Relaxed structures from a DFT study of the fcc Ir(111) / about 5 Å of melt-quenched TiN / fcc Ir(111) junction

They can include metastable forms and reference structures, such as a clean host or a free molecule. Learned potentials proposed many of the starting structures, and made any amorphous part.

The stack (Ir120N17Ti17), relaxed in r2SCAN under constraints:
154
Lattice="9.4182 0 0 -4.7091 8.1564 0 0 0 38" pbc="T T F"
Ir 3.139 0 6.5
Ir 7.849 0 6.5
Ir 0.785 1.359 6.5
Ir 5.494 1.359 6.5
Ir -1.57 2.719 6.5
Ir 3.139 2.719 6.5
Ir 0.785 4.078 6.5
Ir 5.494 4.078 6.5
Ir -1.57 5.438 6.5
Ir 3.139 5.438 6.5
Ir -3.924 6.797 6.5
Ir 0.785 6.797 6.5
Ir 1.57 0 8.72
Ir 6.279 0 8.72
Ir -0.785 1.359 8.72
Ir 3.924 1.359 8.72
Ir 1.57 2.719 8.72
Ir 6.279 2.719 8.72
Ir -0.785 4.078 8.72
Ir 3.924 4.078 8.72
Ir -3.139 5.438 8.72
Ir 1.57 5.438 8.72
Ir -0.785 6.797 8.72
Ir 3.924 6.797 8.72
Ir 0.005 0.01 10.926
Ir 4.708 0.006 10.928
Ir 2.362 1.359 10.931
Ir 7.055 1.356 10.917
Ir 0.006 2.707 10.922
Ir 4.707 2.716 10.929
Ir -2.354 4.076 10.905
Ir 2.362 4.072 10.916
Ir 0.009 5.433 10.912
Ir 4.715 5.447 10.906
Ir -2.348 6.811 10.917
Ir 2.355 6.804 10.905
Ir -1.556 2.737 13.092
Ir 0.789 4.059 13.12
Ir 5.51 4.065 13.137
Ir -1.581 5.444 13.089
Ir 3.145 5.439 13.081
Ir -3.906 6.805 13.125
Ir 0.785 6.786 13.115
Ir 3.136 0.012 13.191
Ir 7.841 0.013 13.154
Ir 0.798 1.36 13.222
Ir 5.491 1.355 13.171
Ir 3.133 2.712 13.174
Ir 8.604 1.366 15.342
Ir 3.934 4.104 15.279
Ir -0.789 4.169 15.328
Ir 1.596 5.416 15.349
Ir -0.808 6.758 15.297
Ir 3.908 6.755 15.265
Ir 6.323 2.746 15.396
Ir 6.274 5.413 15.428
Ir 1.522 8.068 15.436
Ir 3.948 1.403 15.452
Ir -3.149 8.155 15.525
Ir 1.534 2.735 15.558
N 7.652 2.195 16.937
N 0.936 7.604 17.426
Ti 3.46 3.397 17.583
Ti 0.562 4.525 17.633
Ti 2.531 6.514 17.582
Ti 5.298 6.459 17.591
Ti -1.087 7.896 17.595
N 1.641 0.009 17.746
Ti 0.188 1.239 17.737
Ti -2.281 4.088 17.672
Ti 6.165 1.283 17.796
N 4.136 1.582 17.756
N 1.549 2.924 17.822
N 3.785 7.803 18.137
N 3.907 5.125 18.353
N -2.717 5.759 18.84
N 6.003 3.091 18.913
N -0.765 3.956 18.988
N 1.283 5.593 19.202
N -0.947 7.551 19.573
N -0.15 1.538 19.704
N 6.45 0.847 19.764
Ti 4.351 1.722 20.047
Ti 5.464 4.67 20.008
Ti 1.129 2.942 20.082
Ti -1.15 5.523 20.071
Ti -2.912 7.846 20.066
Ti 3.553 8.126 20.115
Ti 7.558 2.623 20.157
Ti 2.931 5.342 20.244
Ti 0.863 7.332 20.184
N 2.389 1.508 20.361
N 3.821 3.596 20.413
N 4.629 6.475 20.452
Ir -2.424 4.451 22.18
Ir 4.582 3.124 22.294
Ir 2.242 1.7 22.401
Ir -0.123 3.137 22.413
Ir -0.097 5.887 22.426
Ir 4.628 5.907 22.44
Ir -2.428 7.13 22.431
Ir 2.242 7.152 22.383
Ir -0.112 0.41 22.547
Ir 4.637 0.396 22.483
Ir 6.988 1.735 22.487
Ir 2.189 4.457 22.521
Ir 6.159 3.107 24.629
Ir 1.494 0.377 24.674
Ir 6.165 0.371 24.701
Ir -0.902 1.771 24.677
Ir 3.817 1.769 24.651
Ir 1.459 3.077 24.685
Ir -0.892 4.476 24.668
Ir 3.827 4.478 24.653
Ir -3.242 5.801 24.66
Ir 1.475 5.805 24.696
Ir -0.885 7.177 24.685
Ir 3.826 7.197 24.7
Ir 3.039 0.381 26.891
Ir 7.738 0.386 26.896
Ir 0.674 1.732 26.894
Ir 5.388 1.742 26.891
Ir -1.679 3.101 26.892
Ir 3.035 3.1 26.892
Ir 0.678 4.456 26.897
Ir 5.393 4.452 26.882
Ir -1.678 5.812 26.899
Ir 3.043 5.822 26.893
Ir -4.026 7.172 26.898
Ir 0.677 7.169 26.901
Ir -0.106 0.381 29.09
Ir 4.603 0.381 29.09
Ir 2.248 1.741 29.09
Ir 6.957 1.741 29.09
Ir -0.106 3.1 29.09
Ir 4.603 3.1 29.09
Ir -2.461 4.46 29.09
Ir 2.248 4.46 29.09
Ir -0.106 5.819 29.09
Ir 4.603 5.819 29.09
Ir -2.461 7.178 29.09
Ir 2.248 7.178 29.09
Ir 1.463 0.381 31.31
Ir 6.172 0.381 31.31
Ir -0.891 1.741 31.31
Ir 3.818 1.741 31.31
Ir 1.463 3.1 31.31
Ir 6.172 3.1 31.31
Ir -0.891 4.46 31.31
Ir 3.818 4.46 31.31
Ir -3.246 5.819 31.31
Ir 1.463 5.819 31.31
Ir -0.891 7.178 31.31
Ir 3.818 7.178 31.31

The stack (Ir120N17Ti17), relaxed in r2SCAN under constraints:
154
Lattice="9.4182 0 0 -4.7091 8.1564 0 0 0 38" pbc="T T F"
Ir 3.139 0 6.5
Ir 7.849 0 6.5
Ir 0.785 1.359 6.5
Ir 5.494 1.359 6.5
Ir -1.57 2.719 6.5
Ir 3.139 2.719 6.5
Ir 0.785 4.078 6.5
Ir 5.494 4.078 6.5
Ir -1.57 5.438 6.5
Ir 3.139 5.438 6.5
Ir -3.924 6.797 6.5
Ir 0.785 6.797 6.5
Ir 1.57 0 8.72
Ir 6.279 0 8.72
Ir -0.785 1.359 8.72
Ir 3.924 1.359 8.72
Ir 1.57 2.719 8.72
Ir 6.279 2.719 8.72
Ir -0.785 4.078 8.72
Ir 3.924 4.078 8.72
Ir -3.139 5.438 8.72
Ir 1.57 5.438 8.72
Ir -0.785 6.797 8.72
Ir 3.924 6.797 8.72
Ir 4.715 0 10.914
Ir 9.413 0 10.914
Ir 2.363 1.356 10.902
Ir 7.062 1.354 10.925
Ir -0.002 2.729 10.901
Ir 4.712 2.711 10.925
Ir 2.358 4.085 10.92
Ir 7.059 4.079 10.897
Ir 0.001 5.447 10.926
Ir 4.709 5.435 10.92
Ir -2.36 6.794 10.918
Ir 2.351 6.797 10.943
Ir 0.79 1.383 13.083
Ir 3.152 2.702 13.138
Ir 7.84 2.724 13.095
Ir 0.788 4.083 13.131
Ir 5.507 4.078 13.127
Ir 5.485 6.786 13.138
Ir -1.572 8.155 13.089
Ir 5.504 1.359 13.161
Ir 3.159 5.431 13.176
Ir -1.577 5.457 13.157
Ir 0.789 6.802 13.195
Ir 3.14 8.148 13.172
Ir 1.563 0.042 15.274
Ir -0.754 1.397 15.272
Ir -0.846 4.048 15.301
Ir 3.978 3.998 15.331
Ir 1.577 5.416 15.34
Ir 1.585 2.669 15.408
Ir -0.842 6.824 15.355
Ir 6.343 0.02 15.512
Ir 3.916 1.351 15.46
Ir 6.301 2.751 15.48
Ir 6.302 5.378 15.54
Ir 3.964 6.797 15.462
N 3.798 0.031 17.045
N 1.705 5.382 17.355
Ti 0.465 3.824 17.482
Ti -3.459 6.984 17.516
Ti 8.428 0.763 17.571
Ti 3.514 4.978 17.577
N 6.528 0.115 17.747
Ti 2.433 1.475 17.727
Ti 5.311 1.586 17.694
Ti 0.389 6.741 17.73
N 4.024 6.844 17.658
Ti -2.374 4.205 17.819
N -0.739 5.172 18.195
N -1.08 2.514 18.503
N 0.948 0.554 18.579
N 1.881 3.09 18.927
N 5.653 3.338 19.149
N 3.908 1.199 19.221
N -2.798 6.081 19.15
Ti 2.83 7.034 19.548
N 3.423 4.983 19.593
N 0.798 6.535 19.749
Ti 0.457 2.166 19.8
Ti 3.762 2.919 20.098
Ti 7.176 2.529 20.245
Ti -1.036 5.664 20.162
Ti 1.549 4.705 20.32
Ti 5.223 5.243 20.323
Ti -3.138 7.763 20.285
Ti 5.05 0.187 20.511
N 6.955 0.616 20.453
N -0.374 3.901 20.561
N 4.529 7.163 20.593
N 1.377 1.459 21.382
Ir 2.211 3.078 22.385
Ir 6.896 0.314 22.544
Ir -0.213 4.382 22.543
Ir -2.546 5.757 22.474
Ir -0.24 1.671 22.629
Ir 4.519 1.693 22.57
Ir 4.523 4.304 22.607
Ir -0.24 7.057 22.64
Ir 4.487 7.068 22.611
Ir 2.221 0.244 22.682
Ir 6.858 3.06 22.673
Ir 2.167 5.726 22.652
Ir 5.302 0.287 24.831
Ir 7.65 1.658 24.812
Ir 2.922 4.347 24.803
Ir -1.764 4.396 24.849
Ir 0.6 5.726 24.829
Ir 5.292 5.719 24.83
Ir 2.944 7.109 24.814
Ir 0.59 0.278 24.853
Ir 2.961 1.657 24.876
Ir 0.583 3.002 24.85
Ir 5.301 3.007 24.876
Ir -1.768 7.09 24.86
Ir 1.375 4.358 27.05
Ir 3.734 0.284 27.059
Ir 8.438 0.296 27.057
Ir 1.375 1.648 27.064
Ir 6.074 1.646 27.073
Ir -0.982 3.005 27.057
Ir 3.725 3.018 27.066
Ir 6.084 4.371 27.065
Ir -0.964 5.713 27.08
Ir 3.728 5.728 27.053
Ir -3.334 7.085 27.059
Ir 1.379 7.084 27.066
Ir 2.162 0.289 29.258
Ir 6.871 0.289 29.258
Ir -0.192 1.648 29.258
Ir 4.517 1.648 29.258
Ir 2.162 3.007 29.258
Ir 6.871 3.007 29.258
Ir -0.192 4.367 29.258
Ir 4.517 4.367 29.258
Ir -2.547 5.726 29.258
Ir 2.162 5.726 29.258
Ir -0.192 7.086 29.258
Ir 4.517 7.086 29.258
Ir 0.593 0.289 31.478
Ir 5.302 0.289 31.478
Ir 2.947 1.648 31.478
Ir 7.656 1.648 31.478
Ir 0.593 3.007 31.478
Ir 5.302 3.007 31.478
Ir -1.762 4.367 31.478
Ir 2.947 4.367 31.478
Ir 0.593 5.726 31.478
Ir 5.302 5.726 31.478
Ir -1.762 7.086 31.478
Ir 2.947 7.086 31.478

The stack (Ir120N17Ti17), relaxed in r2SCAN under constraints:
154
Lattice="9.4182 0 0 -4.7091 8.1564 0 0 0 38" pbc="T T F"
Ir 3.139 0 6.5
Ir 7.849 0 6.5
Ir 0.785 1.359 6.5
Ir 5.494 1.359 6.5
Ir -1.57 2.719 6.5
Ir 3.139 2.719 6.5
Ir 0.785 4.078 6.5
Ir 5.494 4.078 6.5
Ir -1.57 5.438 6.5
Ir 3.139 5.438 6.5
Ir -3.924 6.797 6.5
Ir 0.785 6.797 6.5
Ir 1.57 0 8.72
Ir 6.279 0 8.72
Ir -0.785 1.359 8.72
Ir 3.924 1.359 8.72
Ir 1.57 2.719 8.72
Ir 6.279 2.719 8.72
Ir -0.785 4.078 8.72
Ir 3.924 4.078 8.72
Ir -3.139 5.438 8.72
Ir 1.57 5.438 8.72
Ir -0.785 6.797 8.72
Ir 3.924 6.797 8.72
Ir 2.348 1.355 10.921
Ir 7.068 1.356 10.923
Ir 0.003 2.708 10.911
Ir 4.712 2.724 10.921
Ir 2.364 4.081 10.919
Ir 7.061 4.078 10.915
Ir 0.003 5.428 10.907
Ir 4.711 5.44 10.928
Ir -2.361 6.795 10.908
Ir 2.366 6.8 10.923
Ir 0.005 8.155 10.913
Ir 4.709 8.152 10.921
Ir 5.497 1.364 13.123
Ir 3.137 2.711 13.124
Ir 7.839 2.721 13.141
Ir 0.799 4.062 13.108
Ir -1.569 5.439 13.107
Ir 0.801 6.791 13.114
Ir -1.572 8.151 13.099
Ir 7.858 0.001 13.186
Ir 0.783 1.366 13.16
Ir 5.49 4.091 13.152
Ir 3.139 5.448 13.173
Ir -3.922 6.807 13.172
Ir 3.909 1.353 15.316
Ir -0.775 4.093 15.299
Ir 3.89 4.085 15.346
Ir -0.799 6.804 15.264
Ir 1.584 0.021 15.403
Ir -0.774 1.369 15.351
Ir 6.246 2.747 15.39
Ir -3.118 5.442 15.395
Ir 1.524 5.435 15.377
Ir 1.559 8.122 15.412
Ir 1.554 2.732 15.51
Ir 3.947 6.815 15.477
N 5.595 3.018 17.345
Ti 5.725 1.138 17.561
Ti 3.297 2.565 17.625
Ti -2.107 4.007 17.635
Ti 2.17 6.661 17.627
N 4.063 6.93 17.622
Ti 0.6 4.009 17.711
Ti 4.779 5.054 17.711
Ti -1.457 7.304 17.653
Ti 0.239 0.622 17.786
N -0.906 2.629 18.197
N -0.933 5.515 18.195
N 3.967 0.898 18.447
N -2.985 7.676 18.671
N 1.724 5.21 18.753
N 1.582 2.496 18.872
N 3.862 3.888 18.927
N 1.609 7.963 18.992
N 6.112 5.063 19.173
N 0.006 0.599 19.88
Ti 2.19 0.937 19.959
Ti -0.407 2.544 20.094
Ti 5.213 6.787 20.135
Ti 2.361 3.814 20.215
Ti -1.574 5.488 20.187
Ti 4.986 0.784 20.301
Ti 5.276 3.669 20.338
Ti 1.149 6.265 20.323
N 6.584 2.169 20.423
Ti 7.641 0.235 20.48
N 0.032 4.416 20.524
N 3.346 6.448 20.532
N -0.688 7.156 20.504
N 3.684 2.143 20.72
Ir -0.76 4.026 22.429
Ir 6.209 5.351 22.398
Ir 6.302 2.564 22.523
Ir 3.868 6.724 22.512
Ir -3.172 8.06 22.545
Ir 3.856 1.328 22.603
Ir 1.503 2.599 22.567
Ir 3.871 4.019 22.631
Ir -0.814 6.768 22.555
Ir 1.52 8.032 22.619
Ir 8.639 1.323 22.671
Ir 1.602 5.288 22.666
Ir -1.611 5.353 24.748
Ir 0.772 1.236 24.831
Ir 5.457 1.274 24.792
Ir 3.1 2.648 24.84
Ir 7.821 2.657 24.791
Ir 0.741 3.969 24.826
Ir 5.491 3.985 24.78
Ir 3.133 5.353 24.835
Ir 0.748 6.681 24.819
Ir 5.462 6.69 24.77
Ir -1.605 8.064 24.789
Ir 3.116 8.072 24.822
Ir 2.328 1.26 27.034
Ir 7.028 1.266 27.028
Ir -0.036 2.62 27.03
Ir 4.678 2.622 27.024
Ir 2.32 3.986 27.031
Ir 7.036 3.984 27.015
Ir -0.036 5.337 27.022
Ir 4.686 5.339 27.024
Ir -2.386 6.696 27.03
Ir 2.324 6.703 27.029
Ir -0.034 8.06 27.019
Ir 4.679 8.057 27.03
Ir 3.892 1.264 29.224
Ir 8.601 1.264 29.224
Ir 1.537 2.624 29.224
Ir 6.246 2.624 29.224
Ir -0.817 3.983 29.224
Ir 3.892 3.983 29.224
Ir 1.537 5.343 29.224
Ir 6.246 5.343 29.224
Ir -0.817 6.702 29.224
Ir 3.892 6.702 29.224
Ir -3.172 8.061 29.224
Ir 1.537 8.061 29.224
Ir 0.752 1.264 31.444
Ir 5.462 1.264 31.444
Ir 3.107 2.624 31.444
Ir 7.816 2.624 31.444
Ir 0.752 3.983 31.444
Ir 5.462 3.983 31.444
Ir -1.602 5.343 31.444
Ir 3.107 5.343 31.444
Ir 0.752 6.702 31.444
Ir 5.462 6.702 31.444
Ir -1.602 8.061 31.444
Ir 3.107 8.061 31.444

One of the parted halves (Ir72N17Ti17), relaxed in r2SCAN with the first 24 atoms held:
106
Lattice="9.4182 0 0 -4.7091 8.1564 0 0 0 38" pbc="T T F"
Ir 3.139 0 6.5
Ir 7.849 0 6.5
Ir 0.785 1.359 6.5
Ir 5.494 1.359 6.5
Ir -1.57 2.719 6.5
Ir 3.139 2.719 6.5
Ir 0.785 4.078 6.5
Ir 5.494 4.078 6.5
Ir -1.57 5.438 6.5
Ir 3.139 5.438 6.5
Ir -3.924 6.797 6.5
Ir 0.785 6.797 6.5
Ir 1.57 0 8.72
Ir 6.279 0 8.72
Ir -0.785 1.359 8.72
Ir 3.924 1.359 8.72
Ir 1.57 2.719 8.72
Ir 6.279 2.719 8.72
Ir -0.785 4.078 8.72
Ir 3.924 4.078 8.72
Ir -3.139 5.438 8.72
Ir 1.57 5.438 8.72
Ir -0.785 6.797 8.72
Ir 3.924 6.797 8.72
Ir 4.716 0 10.914
Ir 9.413 0 10.914
Ir 2.363 1.356 10.901
Ir 7.062 1.356 10.925
Ir -0.001 2.731 10.901
Ir 4.712 2.712 10.925
Ir 2.358 4.085 10.92
Ir 7.06 4.08 10.897
Ir 0.002 5.448 10.926
Ir 4.709 5.436 10.919
Ir -2.359 6.794 10.918
Ir 2.351 6.797 10.942
Ir 3.137 0 13.088
Ir 0.79 1.385 13.083
Ir -1.576 2.728 13.096
Ir 3.15 2.7 13.136
Ir 0.79 4.085 13.135
Ir 5.508 4.079 13.125
Ir 5.487 6.788 13.138
Ir 5.503 1.36 13.162
Ir 3.159 5.433 13.176
Ir -1.577 5.457 13.16
Ir 0.79 6.803 13.196
Ir 3.141 8.15 13.17
Ir 1.566 0.048 15.278
Ir -0.753 1.4 15.27
Ir -0.839 4.049 15.306
Ir 3.981 3.994 15.318
Ir 1.584 2.674 15.429
Ir 1.58 5.412 15.352
Ir -0.842 6.827 15.352
Ir 6.346 0.022 15.506
Ir 3.913 1.352 15.459
Ir 6.307 2.752 15.48
Ir 3.969 6.805 15.456
Ir 6.301 5.38 15.551
N 3.796 0.03 17.046
N 1.741 5.359 17.369
Ti 0.487 3.802 17.513
Ti -3.434 7.005 17.519
Ti 8.436 0.783 17.572
Ti 3.571 4.996 17.55
N 4.044 6.869 17.643
Ti 5.311 1.595 17.668
Ti 0.408 6.724 17.691
N 6.536 0.123 17.756
Ti 2.421 1.48 17.752
Ti -2.352 4.215 17.799
N -0.722 5.17 18.185
N -1.053 2.517 18.507
N 0.964 0.543 18.623
N 1.841 3.06 18.996
N 5.647 3.388 19.121
N 3.897 1.244 19.181
N -2.766 6.115 19.156
Ti 2.804 7.038 19.466
N 3.404 4.986 19.554
N 0.809 6.542 19.71
Ti 0.42 2.132 19.879
Ti 3.744 2.928 20.106
Ti -1.016 5.693 20.159
Ti 7.15 2.606 20.266
Ti 1.562 4.721 20.344
Ti 5.224 5.227 20.275
Ti -3.116 7.74 20.332
N 6.971 0.652 20.399
Ti 5.04 0.223 20.454
N -0.425 3.882 20.535
N 4.502 7.178 20.537
N 1.364 1.404 21.532
Ir 2.226 3.077 22.312
Ir -2.552 5.716 22.333
Ir 6.905 0.298 22.356
Ir 4.551 1.676 22.382
Ir -0.212 4.403 22.406
Ir 4.447 7.036 22.449
Ir -0.289 1.628 22.546
Ir 4.506 4.323 22.462
Ir -0.225 7.045 22.495
Ir 6.842 3.032 22.574
Ir 2.156 5.708 22.581
Ir 2.283 0.187 22.678

One of the parted halves (Ir48), relaxed in r2SCAN with the first 24 atoms held:
48
Lattice="9.4182 0 0 -4.7091 8.1564 0 0 0 38" pbc="T T F"
Ir 2.162 0.289 29.258
Ir 6.871 0.289 29.258
Ir -0.192 1.648 29.258
Ir 4.517 1.648 29.258
Ir 2.162 3.007 29.258
Ir 6.871 3.007 29.258
Ir -0.192 4.367 29.258
Ir 4.517 4.367 29.258
Ir -2.547 5.726 29.258
Ir 2.162 5.726 29.258
Ir -0.192 7.086 29.258
Ir 4.517 7.086 29.258
Ir 0.593 0.289 31.478
Ir 5.302 0.289 31.478
Ir 2.947 1.648 31.478
Ir 7.656 1.648 31.478
Ir 0.593 3.007 31.478
Ir 5.302 3.007 31.478
Ir -1.762 4.367 31.478
Ir 2.947 4.367 31.478
Ir 0.593 5.726 31.478
Ir 5.302 5.726 31.478
Ir -1.762 7.086 31.478
Ir 2.947 7.086 31.478
Ir 0.591 0.288 24.893
Ir 5.301 0.288 24.893
Ir 2.948 1.648 24.893
Ir 7.656 1.648 24.893
Ir 0.593 3.007 24.893
Ir 5.302 3.008 24.893
Ir -1.763 4.367 24.893
Ir 2.945 4.366 24.892
Ir 0.593 5.726 24.892
Ir 5.303 5.726 24.893
Ir -1.762 7.086 24.893
Ir 2.948 7.086 24.892
Ir 3.729 0.289 27.074
Ir 8.438 0.289 27.073
Ir 1.375 1.648 27.073
Ir 6.084 1.648 27.073
Ir -0.98 3.007 27.073
Ir 3.729 3.007 27.073
Ir 1.374 4.366 27.073
Ir 6.083 4.367 27.073
Ir -0.98 5.726 27.073
Ir 3.729 5.726 27.073
Ir -3.335 7.085 27.073
Ir 1.375 7.086 27.073

One of the parted halves (Ir60N17Ti17), relaxed in r2SCAN with the first 24 atoms held:
94
Lattice="9.4182 0 0 -4.7091 8.1564 0 0 0 38" pbc="T T F"
Ir 3.139 0 6.5
Ir 7.849 0 6.5
Ir 0.785 1.359 6.5
Ir 5.494 1.359 6.5
Ir -1.57 2.719 6.5
Ir 3.139 2.719 6.5
Ir 0.785 4.078 6.5
Ir 5.494 4.078 6.5
Ir -1.57 5.438 6.5
Ir 3.139 5.438 6.5
Ir -3.924 6.797 6.5
Ir 0.785 6.797 6.5
Ir 1.57 0 8.72
Ir 6.279 0 8.72
Ir -0.785 1.359 8.72
Ir 3.924 1.359 8.72
Ir 1.57 2.719 8.72
Ir 6.279 2.719 8.72
Ir -0.785 4.078 8.72
Ir 3.924 4.078 8.72
Ir -3.139 5.438 8.72
Ir 1.57 5.438 8.72
Ir -0.785 6.797 8.72
Ir 3.924 6.797 8.72
Ir 0.008 0.006 10.925
Ir 2.351 1.358 10.937
Ir 7.061 1.364 10.91
Ir 0.001 2.717 10.919
Ir 4.707 2.721 10.918
Ir -2.356 4.082 10.916
Ir 2.358 4.072 10.912
Ir 0.004 5.431 10.913
Ir 4.712 5.44 10.917
Ir -2.352 6.797 10.914
Ir 2.358 6.799 10.906
Ir -0.004 8.154 10.917
Ir 7.868 0.011 13.123
Ir 5.481 1.357 13.107
Ir -1.561 2.71 13.124
Ir 0.806 4.064 13.125
Ir -1.563 5.45 13.124
Ir 3.141 5.432 13.124
Ir -3.91 6.811 13.135
Ir 0.804 6.79 13.115
Ir 0.793 1.358 13.202
Ir 3.145 2.728 13.151
Ir 5.492 4.091 13.151
Ir -1.57 8.153 13.159
Ir 6.3 2.708 15.305
Ir -0.783 4.082 15.313
Ir -0.768 6.789 15.326
Ir 3.883 6.764 15.333
Ir 1.585 8.117 15.341
Ir 3.914 1.365 15.372
Ir 8.63 1.351 15.4
Ir 3.917 4.09 15.418
Ir -3.113 5.407 15.405
Ir 1.558 5.428 15.38
Ir 1.553 2.711 15.483
Ir -3.165 8.139 15.596
Ti 5.535 1.175 17.452
Ti -2.21 3.891 17.524
Ti 5.102 6.357 17.497
Ti 2.375 7.003 17.586
Ti 0.298 1.323 17.75
Ti 3.799 3.153 17.724
Ti -1.666 7.402 17.656
Ti 0.526 4.352 17.76
N -1.258 5.5 18.285
N 3.802 0.971 18.433
N -0.787 2.865 18.356
N 5.732 2.89 18.358
N 4.041 7.756 18.409
N 1.88 2.916 18.581
N 1.7 5.582 18.649
N 4.368 4.994 18.916
N 6.219 0.019 18.956
N -2.944 7.334 19.107
Ti 2.287 1.406 19.706
Ti 2.728 4.329 19.823
Ti 7.84 0.352 20.035
Ti 4.968 0.947 20.175
Ti 5.592 3.561 20.24
Ti -1.519 5.922 20.206
Ti 4.974 6.438 20.153
N 0.291 1.292 20.296
Ti -0.679 2.927 20.306
Ti 1.184 6.447 20.339
N 3.808 2.659 20.53
N 0.092 4.719 20.621
N 6.898 2.114 20.669
N -0.439 7.499 20.791
N 6.248 5.261 20.941
N 3.056 6.714 20.86

One of the parted halves (Ir60), relaxed in r2SCAN with the first 24 atoms held:
60
Lattice="9.4182 0 0 -4.7091 8.1564 0 0 0 38" pbc="T T F"
Ir 3.892 1.264 29.224
Ir 8.601 1.264 29.224
Ir 1.537 2.624 29.224
Ir 6.246 2.624 29.224
Ir -0.817 3.983 29.224
Ir 3.892 3.983 29.224
Ir 1.537 5.343 29.224
Ir 6.246 5.343 29.224
Ir -0.817 6.702 29.224
Ir 3.892 6.702 29.224
Ir -3.172 8.061 29.224
Ir 1.537 8.061 29.224
Ir 0.752 1.264 31.444
Ir 5.462 1.264 31.444
Ir 3.107 2.624 31.444
Ir 7.816 2.624 31.444
Ir 0.752 3.983 31.444
Ir 5.462 3.983 31.444
Ir -1.602 5.343 31.444
Ir 3.107 5.343 31.444
Ir 0.752 6.702 31.444
Ir 5.462 6.702 31.444
Ir -1.602 8.061 31.444
Ir 3.107 8.061 31.444
Ir 3.891 1.265 22.626
Ir 8.6 1.265 22.626
Ir 1.537 2.625 22.626
Ir 6.245 2.625 22.626
Ir -0.818 3.984 22.626
Ir 3.891 3.984 22.626
Ir 1.536 5.343 22.626
Ir 6.246 5.343 22.626
Ir -0.818 6.702 22.626
Ir 3.891 6.703 22.626
Ir -3.173 8.062 22.626
Ir 1.537 8.062 22.626
Ir 0.755 1.265 24.797
Ir 5.464 1.265 24.797
Ir 3.109 2.624 24.797
Ir 7.819 2.624 24.797
Ir 0.755 3.984 24.797
Ir 5.464 3.984 24.797
Ir -1.6 5.343 24.797
Ir 3.109 5.343 24.797
Ir 0.755 6.703 24.797
Ir 5.464 6.703 24.797
Ir -1.6 8.062 24.797
Ir 3.109 8.062 24.797
Ir 2.323 1.265 27.015
Ir 7.032 1.265 27.015
Ir -0.031 2.624 27.015
Ir 4.678 2.624 27.015
Ir 2.323 3.984 27.015
Ir 7.032 3.984 27.015
Ir -0.031 5.343 27.015
Ir 4.678 5.343 27.015
Ir -2.386 6.702 27.015
Ir 2.323 6.702 27.015
Ir -0.031 8.062 27.015
Ir 4.678 8.062 27.015

One of the parted halves (Ir60), relaxed in r2SCAN with the first 24 atoms held:
60
Lattice="9.4182 0 0 -4.7091 8.1564 0 0 0 38" pbc="T T F"
Ir 3.139 0 6.5
Ir 7.849 0 6.5
Ir 0.785 1.359 6.5
Ir 5.494 1.359 6.5
Ir -1.57 2.719 6.5
Ir 3.139 2.719 6.5
Ir 0.785 4.078 6.5
Ir 5.494 4.078 6.5
Ir -1.57 5.438 6.5
Ir 3.139 5.438 6.5
Ir -3.924 6.797 6.5
Ir 0.785 6.797 6.5
Ir 1.57 0 8.72
Ir 6.279 0 8.72
Ir -0.785 1.359 8.72
Ir 3.924 1.359 8.72
Ir 1.57 2.719 8.72
Ir 6.279 2.719 8.72
Ir -0.785 4.078 8.72
Ir 3.924 4.078 8.72
Ir -3.139 5.438 8.72
Ir 1.57 5.438 8.72
Ir -0.785 6.797 8.72
Ir 3.924 6.797 8.72
Ir 0.002 0 10.929
Ir 4.71 0 10.929
Ir 2.356 1.359 10.929
Ir 7.065 1.359 10.929
Ir 0.001 2.719 10.929
Ir 4.71 2.719 10.929
Ir -2.353 4.078 10.929
Ir 2.356 4.078 10.929
Ir 0.001 5.438 10.929
Ir 4.71 5.438 10.929
Ir -2.354 6.797 10.929
Ir 2.356 6.797 10.929
Ir 3.142 -0.001 13.146
Ir 7.851 0 13.146
Ir 0.788 1.36 13.147
Ir 5.497 1.359 13.147
Ir -1.567 2.719 13.147
Ir 3.142 2.719 13.147
Ir 0.787 4.078 13.146
Ir 5.496 4.078 13.146
Ir -1.567 5.437 13.147
Ir 3.142 5.438 13.146
Ir -3.922 6.797 13.147
Ir 0.787 6.797 13.147
Ir 1.568 0 15.317
Ir 6.277 0 15.317
Ir -0.785 1.36 15.317
Ir 3.925 1.36 15.317
Ir 1.57 2.718 15.317
Ir 6.279 2.718 15.317
Ir -0.787 4.078 15.318
Ir 3.922 4.078 15.317
Ir -3.14 5.438 15.317
Ir 1.57 5.439 15.317
Ir -0.785 6.796 15.317
Ir 3.925 6.796 15.318
